Relaxed structures: Pmc21 ScAlN2(010) [wurtzite (10-10)] on P3221 SiO2(10-11)

4 cells of ScAlN2(010) on 2 of SiO2(10-11), with [001] along [1-210]; the film is strained by +3.0% and −1.2% in the plane and −0.8% along its normal. The learned potential PET-MAD placed the film on the substrate, for up to three pairs of terminations. DFT then relaxed up to 6 Å on each side of the interface, with the rest of the substrate held and the rest of the film rigid, and the same atoms of each slab alone.

The interface (32 Al, 64 N, 72 O, 32 Sc and 36 Si atoms), relaxed in r2SCAN+rVV10:
236
Lattice="4.874 0 0 0 13.6808 0 0 0 56" pbc="T T F"
O 3.217 0.142 7.332
O 0.78 6.982 7.332
O 3.18 5.485 7.479
O 0.743 12.325 7.479
Si 2.142 6.693 7.942
Si 4.579 13.533 7.942
O 1.702 3.316 8.064
O 4.139 10.157 8.064
Si 2.88 4.304 8.522
Si 0.443 11.144 8.522
O 0.51 1.047 8.676
O 2.947 7.887 8.676
Si 0.67 2.579 9.069
O 4.133 3.442 9.086
Si 3.107 9.419 9.069
O 1.696 10.282 9.086
O 1.983 5.482 9.521
O 4.42 12.323 9.521
O 1.455 2.608 10.519
O 3.892 9.449 10.519
O 3.413 0.697 10.89
Si 1.172 5.924 10.911
O 0.976 7.538 10.89
Si 3.609 12.764 10.911
O 4.59 5.261 11.112
O 2.153 12.101 11.112
Si 2.519 1.904 11.529
Si 0.082 8.745 11.529
O 3.544 3.045 12.108
O 2.13 5.372 12.087
O 1.107 9.886 12.108
O 4.567 12.213 12.087
Si 3.569 4.657 12.235
Si 1.132 11.497 12.235
O 1.675 1.264 12.744
O 4.112 8.105 12.744
O 4.112 5.041 13.703
O 1.675 11.881 13.703
Si 1.132 1.648 14.213
Si 3.569 8.488 14.213
O 1.107 3.26 14.339
O 3.544 10.1 14.339
O 4.529 1.033 14.408
O 2.092 7.874 14.408
Si 0.173 4.455 14.884
Si 2.61 11.295 14.884
O 2.092 1.036 15.361
O 1.107 5.65 15.429
O 4.529 7.876 15.361
O 3.544 12.49 15.429
Si 3.569 0.421 15.556
Si 1.132 7.262 15.556
O 4.112 3.869 16.066
O 1.675 10.709 16.066
O 4.112 0.805 17.024
O 1.675 7.645 17.024
Si 3.569 4.253 17.534
Si 1.132 11.093 17.534
O 2.092 3.638 17.729
O 3.544 5.864 17.661
O 4.529 10.478 17.729
O 1.107 12.705 17.661
Si 0.173 0.219 18.206
Si 2.61 7.059 18.206
O 4.529 3.641 18.682
O 2.092 10.481 18.682
O 1.107 1.414 18.751
O 3.544 8.255 18.751
Si 1.132 3.026 18.878
Si 3.569 9.866 18.878
O 1.675 6.474 19.387
O 4.112 13.314 19.387
O 1.675 3.41 20.346
O 4.112 10.25 20.346
O 4.496 6.328 20.827
Si 3.459 13.555 20.822
Si 1.136 6.849 20.878
O 2.031 12.785 20.865
O 3.318 1.457 21.025
O 0.916 8.413 21.333
Si 2.734 2.88 21.44
O 3.874 3.989 21.525
Si 4.776 9.637 21.704
O 2.154 6.115 21.921
O 4.476 12.997 21.948
Si 3.683 5.531 21.957
Si 1.078 12.384 22.119
O 0.893 10.782 22.302
O 3.567 9.327 22.8
O 2.147 2.805 22.923
O 4.43 5.715 23.345
O 1.86 12.968 23.39
Si 2.814 9.508 24.248
O 0.544 1.751 24.524
Si 1.756 2.778 24.458
O 1.272 9.089 24.644
Si 2.695 12.647 24.723
O 2.973 11.026 24.801
O 4.097 13.428 24.808
O 1.104 4.165 24.948
Si 4.809 5.326 24.89
O 0.783 6.664 25.318
O 3.612 8.505 25.283
O 2.941 2.122 25.442
Si 4.383 1.161 25.575
O 3.428 5.104 25.607
Si 0.313 8.166 25.658
O 1.94 13.119 26.036
N 4.806 1.194 27.248
Sc 2.354 4.671 27.293
Sc 2.193 1.141 27.429
Sc 2.596 8.095 27.388
N 0.344 8.25 27.362
Sc 2.189 11.598 27.46
N 0.333 4.645 27.693
N 0.175 11.527 27.662
N 2.728 2.907 28.405
Al 4.606 3.029 28.354
Al 4.744 6.248 28.416
Al 4.7 9.89 28.403
Al 4.571 13.141 28.416
N 2.863 6.426 28.451
N 2.81 9.751 28.455
N 2.713 13.251 28.584
N 0.311 2.91 30.132
Al 2.202 2.949 30.209
N 0.38 6.402 30.181
Al 2.259 6.384 30.247
N 0.357 9.774 30.181
N 0.303 13.251 30.185
Al 2.236 9.774 30.255
Al 2.185 13.236 30.338
N 2.602 4.656 31.131
N 2.569 1.268 31.182
Sc 4.736 1.258 31.232
Sc 4.785 4.651 31.183
N 2.615 8.082 31.168
Sc 4.775 8.086 31.227
N 2.586 11.498 31.164
Sc 4.767 11.504 31.205
N 0.153 1.247 33.333
Sc 2.331 1.244 33.287
N 0.153 4.667 33.333
Sc 2.331 4.664 33.287
N 0.153 8.087 33.333
Sc 2.331 8.085 33.287
N 0.153 11.507 33.333
Sc 2.331 11.505 33.287
Al 4.665 2.952 34.234
Al 4.665 6.372 34.234
Al 4.665 9.792 34.234
Al 4.665 13.213 34.234
N 2.782 2.953 34.341
N 2.782 6.373 34.341
N 2.782 9.794 34.341
N 2.782 13.214 34.341
N 0.345 2.955 36.015
N 0.345 6.375 36.015
N 0.345 9.795 36.015
N 0.345 13.215 36.015
Al 2.229 2.952 36.123
Al 2.229 6.372 36.123
Al 2.229 9.792 36.123
Al 2.229 13.212 36.123
N 2.588 1.249 37.024
N 2.588 4.669 37.024
N 2.588 8.089 37.024
N 2.588 11.509 37.024
Sc 4.769 1.245 37.07
Sc 4.769 4.665 37.07
Sc 4.769 8.085 37.07
Sc 4.769 11.505 37.07
N 0.153 1.247 39.202
Sc 2.331 1.244 39.156
N 0.153 4.667 39.202
Sc 2.331 4.664 39.156
N 0.153 8.087 39.202
Sc 2.331 8.085 39.156
N 0.153 11.507 39.202
Sc 2.331 11.505 39.156
Al 4.665 2.952 40.102
Al 4.665 6.372 40.102
Al 4.665 9.792 40.102
Al 4.665 13.213 40.102
N 2.782 2.953 40.209
N 2.782 6.373 40.209
N 2.782 9.794 40.209
N 2.782 13.214 40.209
N 0.345 2.955 41.883
N 0.345 6.375 41.883
N 0.345 9.795 41.883
N 0.345 13.215 41.883
Al 2.229 2.952 41.991
Al 2.229 6.372 41.991
Al 2.229 9.792 41.991
Al 2.229 13.212 41.991
N 2.588 1.249 42.893
Sc 4.769 1.245 42.939
N 2.588 4.669 42.893
Sc 4.769 4.665 42.939
N 2.588 8.089 42.893
Sc 4.769 8.085 42.939
N 2.588 11.509 42.893
Sc 4.769 11.505 42.939
Sc 2.335 1.248 45.019
Sc 2.335 4.668 45.019
Sc 2.335 8.088 45.019
Sc 2.335 11.508 45.019
N 0.153 1.248 45.063
N 0.153 4.668 45.063
N 0.153 8.088 45.063
N 0.153 11.508 45.063
Al 4.661 2.958 45.937
Al 4.661 6.378 45.937
Al 4.661 9.799 45.937
Al 4.661 13.219 45.937
N 2.784 2.958 46.044
N 2.784 6.378 46.044
N 2.784 9.798 46.044
N 2.784 13.218 46.044
N 0.352 2.956 47.735
N 0.352 6.376 47.735
N 0.352 9.797 47.735
N 0.352 13.217 47.735
Al 2.273 2.955 47.868
Al 2.273 6.376 47.868
Al 2.273 9.796 47.868
Al 2.273 13.216 47.868
N 2.668 1.244 48.672
Sc 4.724 1.246 48.693
N 2.668 4.665 48.672
Sc 4.724 4.667 48.693
N 2.668 8.085 48.672
Sc 4.724 8.087 48.693
N 2.668 11.505 48.672
Sc 4.724 11.507 48.693

The strained slab of Pmc21 ScAlN2(010) [wurtzite (10-10)] alone (32 Al, 64 N and 32 Sc atoms), relaxed in r2SCAN+rVV10:
128
Lattice="4.874 0 0 0 13.6808 0 0 0 34.56" pbc="T T F"
N 0.241 1.256 6.717
Sc 2.295 1.256 6.675
N 0.241 4.676 6.717
Sc 2.295 4.676 6.675
N 0.241 8.096 6.717
Sc 2.295 8.096 6.675
N 0.241 11.516 6.717
Sc 2.295 11.516 6.675
Al 4.707 2.966 7.521
Al 4.707 6.386 7.521
Al 4.707 9.806 7.521
Al 4.707 13.226 7.521
N 2.784 2.966 7.648
N 2.784 6.386 7.648
N 2.784 9.806 7.648
N 2.784 13.226 7.648
N 0.343 2.966 9.342
N 0.343 6.386 9.342
N 0.343 9.806 9.342
N 0.343 13.227 9.342
Al 2.22 2.966 9.45
Al 2.22 6.386 9.45
Al 2.22 9.806 9.45
Al 2.22 13.226 9.45
N 2.595 1.256 10.327
N 2.595 4.676 10.327
N 2.595 8.096 10.327
N 2.595 11.516 10.327
Sc 4.771 1.256 10.373
Sc 4.771 4.676 10.373
Sc 4.771 8.096 10.373
Sc 4.771 11.517 10.373
N 0.155 1.256 12.5
Sc 2.333 1.254 12.454
N 0.155 4.677 12.5
Sc 2.333 4.674 12.454
N 0.155 8.097 12.5
Sc 2.333 8.094 12.454
N 0.155 11.517 12.5
Sc 2.333 11.514 12.454
Al 4.667 2.962 13.4
Al 4.667 6.382 13.4
Al 4.667 9.802 13.4
Al 4.667 13.222 13.4
N 2.785 2.963 13.508
N 2.785 6.383 13.508
N 2.785 9.803 13.508
N 2.785 13.223 13.508
N 0.347 2.964 15.182
N 0.347 6.385 15.182
N 0.347 9.805 15.182
N 0.347 13.225 15.182
Al 2.231 2.961 15.29
Al 2.231 6.382 15.29
Al 2.231 9.802 15.29
Al 2.231 13.222 15.29
N 2.591 1.258 16.191
Sc 4.772 1.254 16.237
N 2.591 4.678 16.191
Sc 4.772 4.674 16.237
N 2.591 8.099 16.191
Sc 4.772 8.095 16.237
N 2.591 11.519 16.191
Sc 4.772 11.515 16.237
Sc 2.333 1.254 18.322
Sc 2.333 4.674 18.322
Sc 2.333 8.094 18.322
Sc 2.333 11.514 18.322
N 0.155 1.256 18.368
N 0.155 4.677 18.368
N 0.155 8.097 18.368
N 0.155 11.517 18.368
Al 4.667 2.962 19.269
Al 4.667 6.382 19.269
Al 4.667 9.802 19.269
Al 4.667 13.222 19.269
N 2.785 2.963 19.376
N 2.785 6.383 19.376
N 2.785 9.803 19.376
N 2.785 13.223 19.376
N 0.347 2.964 21.05
N 0.347 6.385 21.05
N 0.347 9.805 21.05
N 0.347 13.225 21.05
Al 2.231 2.961 21.158
Al 2.231 6.382 21.158
Al 2.231 9.802 21.158
Al 2.231 13.222 21.158
N 2.591 1.258 22.06
Sc 4.772 1.254 22.105
N 2.591 4.678 22.06
Sc 4.772 4.674 22.105
N 2.591 8.099 22.06
Sc 4.772 8.095 22.105
N 2.591 11.519 22.06
Sc 4.772 11.515 22.105
N 0.155 1.257 24.23
Sc 2.338 1.258 24.186
N 0.155 4.678 24.23
Sc 2.338 4.678 24.186
N 0.155 8.098 24.23
Sc 2.338 8.098 24.186
N 0.155 11.518 24.23
Sc 2.338 11.518 24.186
Al 4.664 2.968 25.104
Al 4.664 6.388 25.104
Al 4.664 9.808 25.104
Al 4.664 13.228 25.104
N 2.786 2.967 25.211
N 2.786 6.387 25.211
N 2.786 9.808 25.211
N 2.786 13.228 25.211
N 0.355 2.966 26.902
N 0.355 6.386 26.902
N 0.355 9.806 26.902
N 0.355 13.226 26.902
Al 2.275 2.965 27.034
Al 2.275 6.385 27.034
Al 2.275 9.805 27.034
Al 2.275 13.226 27.034
N 2.67 1.254 27.839
N 2.67 4.674 27.839
N 2.67 8.094 27.839
N 2.67 11.515 27.839
Sc 4.727 1.256 27.86
Sc 4.727 4.676 27.86
Sc 4.727 8.096 27.86
Sc 4.727 11.517 27.86
